Relaxed structures from a DFT study of the C40 TaSi2(0001) / 6.7 Cl atoms per nm² / C40 TaSi2(0001) junction

They can include metastable forms and reference structures, such as a clean host or a free molecule. Learned potentials proposed many of the starting structures, and made any amorphous part.

The stack (Cl4Si60Ta30), relaxed in r2SCAN under constraints:
94
Lattice="8.2734 0 0 -4.1367 7.1649 0 0 0 38" pbc="T T F"
Si 0.758 1.194 6.5
Si 3.379 1.194 6.5
Ta 6.205 1.194 6.5
Si -0.758 3.582 6.5
Ta 2.068 3.582 6.5
Si 4.894 3.582 6.5
Ta -2.068 5.971 6.5
Si 0.758 5.971 6.5
Si 3.379 5.971 6.5
Ta 4.137 0 8.686
Si 1.413 0.059 8.686
Si 2.724 2.329 8.686
Ta 0 2.388 8.686
Si 5.55 2.447 8.686
Si -1.413 4.717 8.686
Si 1.413 4.836 8.686
Ta 4.137 4.777 8.686
Si 2.724 7.106 8.686
Si 2.728 0.073 10.859
Si 1.407 2.325 10.884
Ta 4.142 2.39 10.874
Si 6.859 2.435 10.872
Si 5.55 4.713 10.852
Ta 0.001 4.78 10.891
Si 2.734 4.838 10.908
Si 1.423 7.109 10.868
Ta 4.138 7.152 10.874
Ta -2.038 5.978 12.997
Si 0.711 1.167 13.095
Si 3.345 1.215 13.077
Ta 6.194 1.198 13.051
Si -0.786 3.567 13.077
Ta 2.044 3.57 13.078
Si 4.872 3.61 13.055
Si 0.804 6.009 13.109
Si 3.382 5.979 13.14
Si 5.315 2.387 15.142
Si 1.319 0.012 15.226
Si 0.89 4.587 15.173
Si -1.482 4.778 15.219
Ta -0.123 7.137 15.211
Ta -0.116 2.299 15.268
Si 2.662 2.303 15.34
Ta 4.206 4.769 15.266
Cl 2.156 5.894 16.443
Cl -0.818 1.845 17.583
Cl 4.795 4.513 17.733
Cl -0.482 7.087 17.741
Si 1.975 3.083 18.456
Ta -0.123 2.011 20.122
Ta 4.055 4.391 20.142
Si 1.219 4.546 20.051
Si 2.616 6.784 20.141
Si 5.44 1.93 20.237
Si 2.867 1.958 20.212
Si -1.363 4.442 20.247
Si -3.002 6.763 20.23
Ta -0.074 6.779 20.185
Si 7.439 0.815 22.33
Si 0.685 3.188 22.302
Ta 1.981 0.807 22.392
Si 4.827 0.781 22.378
Si 3.293 3.219 22.355
Ta 6.123 3.196 22.411
Si -0.845 5.604 22.373
Ta 1.989 5.563 22.401
Si 4.804 5.555 22.354
Ta -0.082 4.382 24.549
Ta 4.053 6.774 24.548
Si 6.781 1.929 24.566
Ta 4.054 1.999 24.555
Si 1.325 2.064 24.557
Si 2.638 4.326 24.573
Si 5.469 4.447 24.575
Si -1.498 6.719 24.57
Si 1.335 6.829 24.572
Si 5.468 1.938 26.749
Ta -0.082 1.997 26.749
Si 2.641 2.056 26.749
Si 1.331 4.326 26.749
Si -1.495 4.444 26.749
Ta 4.055 4.385 26.749
Si -2.806 6.714 26.749
Ta -0.082 6.774 26.749
Si 2.641 6.833 26.749
Ta 1.986 0.803 28.935
Si 4.812 0.803 28.935
Si 7.433 0.803 28.935
Si 0.676 3.191 28.935
Si 3.297 3.191 28.935
Ta 6.123 3.191 28.935
Si -0.84 5.579 28.935
Ta 1.986 5.579 28.935
Si 4.812 5.579 28.935

The stack (Cl4Si58Ta29), relaxed in r2SCAN under constraints:
91
Lattice="8.2734 0 0 -4.1367 7.1649 0 0 0 38" pbc="T T F"
Si 0.758 1.194 6.5
Si 3.379 1.194 6.5
Ta 6.205 1.194 6.5
Si -0.758 3.582 6.5
Ta 2.068 3.582 6.5
Si 4.894 3.582 6.5
Ta -2.068 5.971 6.5
Si 0.758 5.971 6.5
Si 3.379 5.971 6.5
Ta 4.137 0 8.686
Si 1.413 0.059 8.686
Si 2.724 2.329 8.686
Ta 0 2.388 8.686
Si 5.55 2.447 8.686
Si -1.413 4.717 8.686
Si 1.413 4.836 8.686
Ta 4.137 4.777 8.686
Si 2.724 7.106 8.686
Si 6.851 2.459 10.843
Si 1.422 7.076 10.842
Si 2.712 0.035 10.882
Si 1.433 2.365 10.879
Ta 4.153 2.385 10.861
Si 5.545 4.711 10.903
Ta 0.008 4.762 10.877
Si 2.723 4.82 10.902
Ta 4.118 7.163 10.887
Si 0.759 1.205 13.037
Si 3.395 1.167 12.983
Ta 6.19 1.19 12.954
Si -0.853 3.562 13.09
Ta 2.034 3.575 13.088
Ta -2.048 5.969 13.073
Si 0.819 6.006 13.1
Si 4.828 3.632 13.185
Si 3.448 5.902 13.233
Si -0.069 4.851 15.027
Si -3.269 7.011 15.067
Ta 4.096 0.211 15.228
Ta -0.031 2.292 15.229
Si 6.658 0.113 15.315
Si 5.673 2.311 15.29
Cl 2.495 2.729 15.548
Cl 3.609 0.189 17.664
Cl 0.008 2.46 17.735
Cl 4.051 4.954 17.702
Ta 3.964 4.927 20.039
Si 6.642 0.116 20.175
Ta 3.915 0.16 20.157
Ta -0.177 2.526 20.166
Si 2.638 2.574 20.246
Si 5.376 2.559 20.191
Si -1.547 4.866 20.217
Si 1.181 4.996 20.19
Si 1.123 0.121 20.255
Ta 1.878 1.347 22.433
Si 4.704 1.333 22.363
Si 7.322 1.351 22.367
Si 0.57 3.718 22.363
Si 3.209 3.772 22.381
Si -0.949 6.139 22.36
Si 4.685 6.083 22.381
Ta 6.026 3.728 22.463
Ta 1.868 6.124 22.455
Si 2.53 0.087 24.599
Ta 8.083 0.146 24.587
Si 5.36 0.219 24.604
Ta 3.946 2.542 24.584
Si 6.669 2.466 24.605
Si 1.225 2.602 24.599
Ta -0.191 4.926 24.578
Si 2.527 4.865 24.61
Si 5.364 4.989 24.611
Si 1.222 0.091 26.782
Ta 3.946 0.15 26.782
Si 6.669 0.209 26.782
Ta -0.191 2.538 26.782
Si 5.359 2.479 26.782
Si 2.533 2.598 26.782
Si 1.222 4.868 26.782
Ta 3.946 4.927 26.782
Si -1.604 4.986 26.782
Ta 1.877 1.344 28.968
Si 4.703 1.344 28.968
Si 7.325 1.344 28.968
Si 0.567 3.733 28.968
Si 3.188 3.733 28.968
Ta 6.014 3.733 28.968
Si -0.949 6.121 28.968
Ta 1.877 6.121 28.968
Si 4.703 6.121 28.968

The stack (Cl4Si60Ta30), relaxed in r2SCAN under constraints:
94
Lattice="8.2734 0 0 -4.1367 7.1649 0 0 0 38" pbc="T T F"
Si 0.758 1.194 6.5
Si 3.379 1.194 6.5
Ta 6.205 1.194 6.5
Si -0.758 3.582 6.5
Ta 2.068 3.582 6.5
Si 4.894 3.582 6.5
Ta -2.068 5.971 6.5
Si 0.758 5.971 6.5
Si 3.379 5.971 6.5
Ta 4.137 0 8.686
Si 1.413 0.059 8.686
Si 2.724 2.329 8.686
Ta 0 2.388 8.686
Si 5.55 2.447 8.686
Si -1.413 4.717 8.686
Si 1.413 4.836 8.686
Ta 4.137 4.777 8.686
Si 2.724 7.106 8.686
Ta 0 0 10.89
Si 2.719 0.064 10.86
Si 1.411 2.322 10.871
Ta 4.136 2.389 10.879
Si -1.415 2.454 10.871
Si 5.552 4.707 10.867
Ta 0.001 4.775 10.881
Si 2.725 4.843 10.871
Si 1.418 7.103 10.864
Ta 6.23 1.189 13.025
Ta 2.065 3.585 13.022
Ta -2.095 5.974 13.012
Si 0.749 1.215 13.12
Si 3.386 1.177 13.068
Si -0.752 3.572 13.106
Si 4.89 3.591 13.1
Si 3.389 5.949 13.114
Si 0.745 5.99 13.071
Si 2.807 2.37 15.228
Si 5.436 2.359 15.241
Si -1.343 4.806 15.242
Si 1.313 4.791 15.226
Si 1.594 0.045 15.251
Ta 4.134 0.001 15.302
Ta 0.03 2.431 15.322
Ta 4.105 4.732 15.308
Si 2.537 7.086 15.263
Si 0.007 0.001 16.824
Cl -0.098 3.089 17.777
Cl 3.971 4.034 17.801
Cl 0.04 7.107 17.793
Si -3.827 7.104 19.128
Cl 2.328 1.65 19.857
Ta 4.129 4.827 20.194
Ta 4.17 0.034 20.31
Si 6.678 0.122 20.306
Ta -0.083 2.498 20.274
Si 5.541 2.502 20.305
Si -1.326 4.848 20.307
Si 1.351 4.883 20.291
Si -0.717 1.267 22.422
Ta 2.099 1.317 22.429
Si 4.879 1.325 22.431
Si 0.79 3.691 22.398
Si 3.399 3.731 22.443
Si -3.369 6.079 22.365
Si -0.804 6.063 22.43
Ta -2.021 3.669 22.547
Ta 2.028 6.088 22.543
Si 2.718 0.06 24.635
Si 1.43 2.531 24.63
Si 2.742 4.813 24.649
Ta 0.007 4.878 24.639
Si -2.731 4.96 24.639
Ta 0.007 0.091 24.653
Si 5.548 0.182 24.666
Si 6.881 2.405 24.663
Ta 4.146 2.502 24.661
Si 1.421 0.042 26.841
Ta 4.145 0.101 26.841
Si 6.868 0.16 26.841
Si 5.558 2.43 26.841
Ta 0.008 2.489 26.841
Si 2.732 2.548 26.841
Si 1.421 4.818 26.841
Si -1.405 4.937 26.841
Ta 4.145 4.877 26.841
Ta 2.076 1.295 29.027
Si 4.902 1.295 29.027
Si 7.524 1.295 29.027
Ta -2.06 3.683 29.027
Si 0.766 3.683 29.027
Si 3.387 3.683 29.027
Si -3.371 6.072 29.027
Si -0.75 6.072 29.027
Ta 2.076 6.072 29.027

One of the parted halves (Cl2Si32Ta16), relaxed in r2SCAN with the first 18 atoms held:
50
Lattice="8.2734 0 0 -4.1367 7.1649 0 0 0 38" pbc="T T F"
Si 0.758 1.194 6.5
Si 3.379 1.194 6.5
Ta 6.205 1.194 6.5
Si -0.758 3.582 6.5
Ta 2.068 3.582 6.5
Si 4.894 3.582 6.5
Ta -2.068 5.971 6.5
Si 0.758 5.971 6.5
Si 3.379 5.971 6.5
Ta 4.137 0 8.686
Si 1.413 0.059 8.686
Si 2.724 2.329 8.686
Ta 0 2.388 8.686
Si 5.55 2.447 8.686
Si -1.413 4.717 8.686
Si 1.413 4.836 8.686
Ta 4.137 4.777 8.686
Si 2.724 7.106 8.686
Ta -0.001 0.001 10.877
Si 2.721 0.064 10.863
Si 1.413 2.325 10.869
Ta 4.137 2.384 10.879
Si -1.411 2.45 10.874
Si 5.549 4.709 10.872
Ta -0.001 4.782 10.883
Si 2.723 4.841 10.87
Si 1.414 7.106 10.872
Ta 6.202 1.193 13.039
Ta 2.044 3.585 13.037
Ta -2.054 5.98 13.023
Si 0.744 1.189 13.102
Si 3.389 1.174 13.091
Si -0.744 3.586 13.105
Si 4.918 3.576 13.08
Si 0.751 5.992 13.098
Si 3.373 5.973 13.079
Si 2.846 2.46 15.166
Ta 4.149 4.741 15.207
Si 6.951 0.021 15.306
Ta 0.055 2.417 15.281
Si 5.682 2.358 15.336
Si -1.515 4.712 15.262
Si 1.525 4.939 15.265
Si -2.921 7.046 15.276
Ta -0.028 7.144 15.298
Si 1.902 1.336 16.992
Si 0.016 4.796 16.973
Ta 4.243 2.274 17.342
Cl 4.046 4.599 17.811
Cl 5.233 1.27 19.142

One of the parted halves (Cl2Si32Ta16), relaxed in r2SCAN with the first 18 atoms held:
50
Lattice="8.2734 0 0 -4.1367 7.1649 0 0 0 38" pbc="T T F"
Si -0.363 1.145 28.411
Ta 2.36 1.204 28.411
Si 5.084 1.263 28.411
Si 3.773 3.533 28.411
Ta -1.776 3.592 28.411
Si 0.947 3.651 28.411
Si -0.363 5.921 28.411
Si -3.189 6.04 28.411
Ta 2.36 5.98 28.411
Si 1.603 0.01 30.597
Ta 4.429 0.01 30.597
Si 7.255 0.01 30.597
Ta 0.292 2.398 30.597
Si 3.118 2.398 30.597
Si 5.739 2.398 30.597
Si -1.019 4.786 30.597
Si 1.603 4.786 30.597
Ta 4.429 4.786 30.597
Cl 2.538 3.331 17.354
Cl 2.332 6.01 19.319
Ta 2.395 3.619 19.652
Si 0.268 2.414 20.063
Si 4.579 2.437 20.159
Si -0.402 1.045 21.844
Ta 2.359 1.256 21.794
Ta -1.773 3.516 21.835
Si 0.871 3.842 21.829
Si -3.098 5.988 21.795
Si -0.434 6.032 21.809
Si 5.244 1.041 21.877
Si 3.738 3.73 21.897
Ta 2.373 5.955 21.87
Si 1.607 0.02 23.976
Ta 0.287 2.399 24.006
Si 3.115 2.379 23.987
Si 5.733 2.397 24.005
Si -1.032 4.789 23.993
Ta 4.424 0.004 24.097
Si 1.592 4.818 24.056
Ta 4.432 4.794 24.09
Si 3.124 7.131 24.068
Si 0.952 1.153 26.209
Ta 6.499 1.205 26.222
Si 3.77 1.271 26.232
Si 5.087 3.524 26.232
Si -0.366 3.642 26.213
Ta 2.363 3.589 26.212
Si 0.942 5.915 26.245
Ta -1.779 5.984 26.211
Si 3.779 6.047 26.243

One of the parted halves (Cl2Si31Ta16), relaxed in r2SCAN with the first 18 atoms held:
49
Lattice="8.2734 0 0 -4.1367 7.1649 0 0 0 38" pbc="T T F"
Si 0.758 1.194 6.5
Si 3.379 1.194 6.5
Ta 6.205 1.194 6.5
Si -0.758 3.582 6.5
Ta 2.068 3.582 6.5
Si 4.894 3.582 6.5
Ta -2.068 5.971 6.5
Si 0.758 5.971 6.5
Si 3.379 5.971 6.5
Ta 4.137 0 8.686
Si 1.413 0.059 8.686
Si 2.724 2.329 8.686
Ta 0 2.388 8.686
Si 5.55 2.447 8.686
Si -1.413 4.717 8.686
Si 1.413 4.836 8.686
Ta 4.137 4.777 8.686
Si 2.724 7.106 8.686
Si 2.72 0.065 10.852
Si 1.407 2.343 10.887
Si -1.409 2.45 10.877
Ta 4.138 2.393 10.877
Si 5.539 4.707 10.872
Ta -0.001 4.785 10.871
Si 2.731 4.825 10.889
Si 1.418 7.112 10.868
Ta 4.133 7.161 10.882
Si 3.397 1.155 13.048
Ta 6.203 1.2 13.049
Ta -2.048 5.973 12.996
Si 0.76 6.002 13.049
Si 0.769 1.184 13.078
Si -0.767 3.593 13.081
Ta 2.077 3.584 13.1
Si 4.91 3.585 13.111
Si 3.376 5.97 13.11
Si 2.685 2.15 15.239
Ta 0.044 2.414 15.182
Ta 4.091 4.733 15.241
Ta -0.007 7.163 15.242
Si 6.997 0.019 15.3
Si -1.366 4.808 15.272
Si 1.27 4.891 15.303
Si -2.8 7.09 15.283
Si 5.685 2.429 15.352
Si 1.925 3.436 17.078
Ta 4.219 2.454 17.337
Cl 4.129 0.123 17.825
Cl 5.352 3.747 18.859

One of the parted halves (Cl3Si31Ta16), relaxed in r2SCAN with the first 18 atoms held:
50
Lattice="8.2734 0 0 -4.1367 7.1649 0 0 0 38" pbc="T T F"
Si 0.758 1.194 6.5
Si 3.379 1.194 6.5
Ta 6.205 1.194 6.5
Si -0.758 3.582 6.5
Ta 2.068 3.582 6.5
Si 4.894 3.582 6.5
Ta -2.068 5.971 6.5
Si 0.758 5.971 6.5
Si 3.379 5.971 6.5
Ta 4.137 0 8.686
Si 1.413 0.059 8.686
Si 2.724 2.329 8.686
Ta 0 2.388 8.686
Si 5.55 2.447 8.686
Si -1.413 4.717 8.686
Si 1.413 4.836 8.686
Ta 4.137 4.777 8.686
Si 2.724 7.106 8.686
Si 2.721 0.062 10.859
Si 1.416 2.347 10.874
Ta 4.14 2.39 10.88
Si 6.857 2.442 10.865
Si 5.54 4.708 10.876
Ta -0.001 4.783 10.873
Si 2.727 4.829 10.881
Si 1.413 7.103 10.873
Ta 4.134 7.162 10.877
Ta 6.177 1.199 13.039
Ta -2.065 5.972 13.017
Si 0.758 1.206 13.051
Si 3.385 1.166 13.066
Si -0.762 3.573 13.054
Ta 2.085 3.593 13.078
Si 4.897 3.592 13.118
Si 0.761 5.99 13.081
Si 3.372 5.976 13.107
Si 1.257 0.038 15.189
Si 2.752 2.307 15.233
Ta 0.026 2.396 15.205
Si -1.251 4.748 15.194
Ta 4.11 0.015 15.273
Si 6.923 0.036 15.321
Ta 4.164 4.78 15.286
Si 5.65 2.363 15.372
Si 1.328 4.822 15.401
Si 1.607 3.129 17.141
Ta 4.184 2.495 17.388
Cl 3.667 0.121 17.743
Cl 4.437 4.917 17.756
Cl 5.562 2.272 19.257

One of the parted halves (Cl2Si31Ta16), relaxed in r2SCAN with the first 18 atoms held:
49
Lattice="8.2734 0 0 -4.1367 7.1649 0 0 0 38" pbc="T T F"
Si 0.758 1.194 6.5
Si 3.379 1.194 6.5
Ta 6.205 1.194 6.5
Si -0.758 3.582 6.5
Ta 2.068 3.582 6.5
Si 4.894 3.582 6.5
Ta -2.068 5.971 6.5
Si 0.758 5.971 6.5
Si 3.379 5.971 6.5
Ta 4.137 0 8.686
Si 1.413 0.059 8.686
Si 2.724 2.329 8.686
Ta 0 2.388 8.686
Si 5.55 2.447 8.686
Si -1.413 4.717 8.686
Si 1.413 4.836 8.686
Ta 4.137 4.777 8.686
Si 2.724 7.106 8.686
Si 2.726 0.063 10.854
Si 1.407 2.344 10.89
Si -1.407 2.443 10.879
Ta 4.14 2.389 10.871
Si 5.541 4.707 10.867
Ta 0 4.776 10.875
Si 2.73 4.822 10.894
Si 1.42 7.108 10.863
Ta 4.137 7.156 10.887
Si 3.386 1.157 13.039
Ta 6.203 1.176 13.046
Ta -2.07 5.976 12.997
Si 0.791 1.18 13.086
Si -0.799 3.582 13.069
Ta 2.051 3.577 13.106
Si 4.896 3.582 13.098
Si 0.757 6.006 13.054
Si 3.365 5.957 13.117
Ta 4.145 0.003 15.238
Ta 0.037 2.412 15.151
Ta 4.108 4.752 15.245
Si 7.055 0.133 15.33
Si 2.876 2.264 15.299
Si 5.55 2.429 15.3
Si -1.469 4.78 15.274
Si 1.031 4.81 15.262
Si -2.757 7.133 15.292
Si 2.067 3.634 17.039
Ta 2.129 6.1 17.317
Cl 0.003 7.048 17.821
Cl 3.6 6.713 18.974

One of the parted halves (Cl2Si33Ta16), relaxed in r2SCAN with the first 18 atoms held:
51
Lattice="8.2734 0 0 -4.1367 7.1649 0 0 0 38" pbc="T T F"
Si -0.363 1.145 28.411
Ta 2.36 1.204 28.411
Si 5.084 1.263 28.411
Si 3.773 3.533 28.411
Ta -1.776 3.592 28.411
Si 0.947 3.651 28.411
Si -0.363 5.921 28.411
Si -3.189 6.04 28.411
Ta 2.36 5.98 28.411
Si 1.603 0.01 30.597
Ta 4.429 0.01 30.597
Si 7.255 0.01 30.597
Ta 0.292 2.398 30.597
Si 3.118 2.398 30.597
Si 5.739 2.398 30.597
Si -1.019 4.786 30.597
Si 1.603 4.786 30.597
Ta 4.429 4.786 30.597
Cl 2.509 3.298 17.334
Cl 2.304 5.971 19.342
Ta 2.394 3.594 19.622
Si 0.239 2.441 20.044
Si 4.599 2.461 20.138
Si -1.774 5.977 20.068
Ta 2.343 1.206 21.766
Ta -1.751 3.556 21.805
Si -0.291 5.953 21.823
Si -3.278 6.06 21.799
Si -0.431 1.095 21.857
Si 5.283 1.085 21.87
Si 3.704 3.687 21.905
Si 0.927 3.762 21.869
Ta 2.368 5.951 21.913
Si 1.605 0.018 23.971
Ta 0.291 2.396 24.036
Si 3.109 2.377 23.987
Si 5.741 2.397 24
Si -1.03 4.788 23.992
Ta 4.415 0.012 24.076
Si 1.589 4.811 24.074
Ta 4.444 4.79 24.072
Si 3.128 7.145 24.077
Si 0.952 1.145 26.215
Ta 6.498 1.207 26.227
Si 3.774 1.268 26.23
Si 5.083 3.525 26.23
Si -0.367 3.648 26.219
Ta 2.362 3.584 26.217
Si 0.936 5.92 26.243
Ta -1.779 5.982 26.212
Si 3.781 6.042 26.241

One of the parted halves (Cl3Si31Ta16), relaxed in r2SCAN with the first 18 atoms held:
50
Lattice="8.2734 0 0 -4.1367 7.1649 0 0 0 38" pbc="T T F"
Si 0.758 1.194 6.5
Si 3.379 1.194 6.5
Ta 6.205 1.194 6.5
Si -0.758 3.582 6.5
Ta 2.068 3.582 6.5
Si 4.894 3.582 6.5
Ta -2.068 5.971 6.5
Si 0.758 5.971 6.5
Si 3.379 5.971 6.5
Ta 4.137 0 8.686
Si 1.413 0.059 8.686
Si 2.724 2.329 8.686
Ta 0 2.388 8.686
Si 5.55 2.447 8.686
Si -1.413 4.717 8.686
Si 1.413 4.836 8.686
Ta 4.137 4.777 8.686
Si 2.724 7.106 8.686
Si 2.728 0.066 10.867
Si 1.414 2.346 10.873
Ta 4.137 2.387 10.878
Si 6.859 2.441 10.87
Si 5.544 4.711 10.867
Ta -0.002 4.777 10.873
Si 2.729 4.832 10.888
Si 1.418 7.107 10.864
Ta 4.137 7.162 10.882
Ta 6.187 1.177 13.04
Si -0.784 3.568 13.049
Ta -2.07 5.972 13.017
Si 0.782 1.213 13.059
Si 3.392 1.17 13.086
Ta 2.094 3.58 13.077
Si 4.884 3.589 13.096
Si 0.751 5.995 13.062
Si 3.378 5.971 13.114
Si 1.356 0.08 15.211
Ta 0.007 2.401 15.201
Si -1.355 4.706 15.188
Si 1.276 4.781 15.234
Si 5.515 2.409 15.297
Ta 4.154 4.808 15.283
Ta -0.005 7.118 15.274
Si 6.951 0.144 15.379
Si 2.774 2.299 15.402
Si 1.43 3.393 17.14
Ta 2.184 5.948 17.379
Cl 4.396 4.916 17.758
Cl -0.11 6.715 17.752
Cl 6.839 0.057 19.264

One of the parted halves (ClSi33Ta16), relaxed in r2SCAN with the first 18 atoms held:
50
Lattice="8.2734 0 0 -4.1367 7.1649 0 0 0 38" pbc="T T F"
Si -0.363 1.145 28.411
Ta 2.36 1.204 28.411
Si 5.084 1.263 28.411
Si 3.773 3.533 28.411
Ta -1.776 3.592 28.411
Si 0.947 3.651 28.411
Si -0.363 5.921 28.411
Si -3.189 6.04 28.411
Ta 2.36 5.98 28.411
Si 1.603 0.01 30.597
Ta 4.429 0.01 30.597
Si 7.255 0.01 30.597
Ta 0.292 2.398 30.597
Si 3.118 2.398 30.597
Si 5.739 2.398 30.597
Si -1.019 4.786 30.597
Si 1.603 4.786 30.597
Ta 4.429 4.786 30.597
Cl 2.366 5.96 19.181
Ta 2.369 3.691 19.876
Si 0.233 2.446 19.99
Si 4.538 2.436 20.107
Si -1.789 5.952 20.059
Si -0.45 1.122 21.84
Si 5.287 1.084 21.844
Ta 2.33 1.245 21.766
Ta -1.761 3.568 21.811
Si -0.293 5.983 21.809
Si -3.272 6.082 21.806
Si 0.878 3.73 21.903
Ta 2.366 5.933 21.877
Si 3.738 3.652 21.952
Si 1.609 0.023 23.97
Ta 0.282 2.387 24.044
Si 3.1 2.367 24.004
Si 5.741 2.395 24
Si -1.032 4.795 23.982
Ta 4.414 0.009 24.073
Si 1.589 4.803 24.062
Ta 4.445 4.795 24.074
Si 3.12 7.139 24.066
Si 0.948 1.143 26.221
Ta 6.498 1.203 26.225
Si 3.778 1.265 26.232
Si 5.082 3.523 26.229
Ta 2.361 3.585 26.224
Si -0.366 3.651 26.219
Si 0.937 5.917 26.238
Ta -1.779 5.983 26.21
Si 3.78 6.042 26.24

One of the parted halves (Cl2Si32Ta16), relaxed in r2SCAN with the first 18 atoms held:
50
Lattice="8.2734 0 0 -4.1367 7.1649 0 0 0 38" pbc="T T F"
Si 0.758 1.194 6.5
Si 3.379 1.194 6.5
Ta 6.205 1.194 6.5
Si -0.758 3.582 6.5
Ta 2.068 3.582 6.5
Si 4.894 3.582 6.5
Ta -2.068 5.971 6.5
Si 0.758 5.971 6.5
Si 3.379 5.971 6.5
Ta 4.137 0 8.686
Si 1.413 0.059 8.686
Si 2.724 2.329 8.686
Ta 0 2.388 8.686
Si 5.55 2.447 8.686
Si -1.413 4.717 8.686
Si 1.413 4.836 8.686
Ta 4.137 4.777 8.686
Si 2.724 7.106 8.686
Ta 0 0 10.877
Si 2.721 0.062 10.863
Si 1.413 2.324 10.869
Si -1.411 2.449 10.874
Ta 4.138 2.383 10.88
Si 5.549 4.708 10.872
Ta 0 4.781 10.883
Si 2.723 4.839 10.87
Si 1.414 7.105 10.872
Ta 6.202 1.191 13.04
Ta 2.044 3.584 13.036
Ta -2.053 5.979 13.023
Si 0.745 1.187 13.101
Si 3.389 1.173 13.092
Si -0.744 3.584 13.105
Si 4.919 3.574 13.08
Si 0.751 5.991 13.099
Si 3.373 5.971 13.079
Si 2.847 2.46 15.166
Ta 4.151 4.741 15.207
Si 6.954 0.018 15.305
Ta 0.057 2.415 15.28
Si 5.685 2.356 15.338
Si -1.512 4.71 15.262
Si 1.527 4.936 15.267
Si -2.919 7.047 15.276
Ta -0.025 7.144 15.298
Si 1.904 1.336 16.993
Si 0.018 4.794 16.973
Ta 4.243 2.278 17.342
Cl 4.047 4.603 17.811
Cl 5.245 1.274 19.134

One of the parted halves (Cl2Si32Ta16), relaxed in r2SCAN with the first 18 atoms held:
50
Lattice="8.2734 0 0 -4.1367 7.1649 0 0 0 38" pbc="T T F"
Si -0.363 1.145 28.411
Ta 2.36 1.204 28.411
Si 5.084 1.263 28.411
Si 3.773 3.533 28.411
Ta -1.776 3.592 28.411
Si 0.947 3.651 28.411
Si -0.363 5.921 28.411
Si -3.189 6.04 28.411
Ta 2.36 5.98 28.411
Si 1.603 0.01 30.597
Ta 4.429 0.01 30.597
Si 7.255 0.01 30.597
Ta 0.292 2.398 30.597
Si 3.118 2.398 30.597
Si 5.739 2.398 30.597
Si -1.019 4.786 30.597
Si 1.603 4.786 30.597
Ta 4.429 4.786 30.597
Cl 2.947 1.318 19.262
Cl 1.794 5.89 19.262
Ta 2.363 3.602 19.82
Si -0.141 2.778 19.953
Si 4.877 4.406 19.951
Si -0.458 1.159 21.732
Si -3.092 6.03 21.731
Ta 2.367 1.234 21.816
Ta 2.354 5.958 21.816
Si 5.182 1.173 21.895
Si 3.821 3.459 21.87
Ta -1.775 3.595 21.874
Si 0.901 3.734 21.87
Si -0.459 6.017 21.893
Si 1.598 0.03 24.014
Ta 0.302 2.388 24.019
Si 3.1 2.358 24.033
Si 5.734 2.393 24.029
Si -1.011 4.796 24.029
Si 1.623 4.831 24.034
Ta 4.422 4.8 24.019
Si 3.125 7.158 24.015
Ta 4.429 0.012 24.115
Si 0.944 1.156 26.22
Ta 6.497 1.199 26.221
Si 3.775 1.275 26.247
Si 5.084 3.544 26.219
Si -0.363 3.643 26.219
Ta 2.361 3.594 26.219
Si 0.946 5.912 26.247
Ta -1.776 5.988 26.221
Si 3.777 6.031 26.22
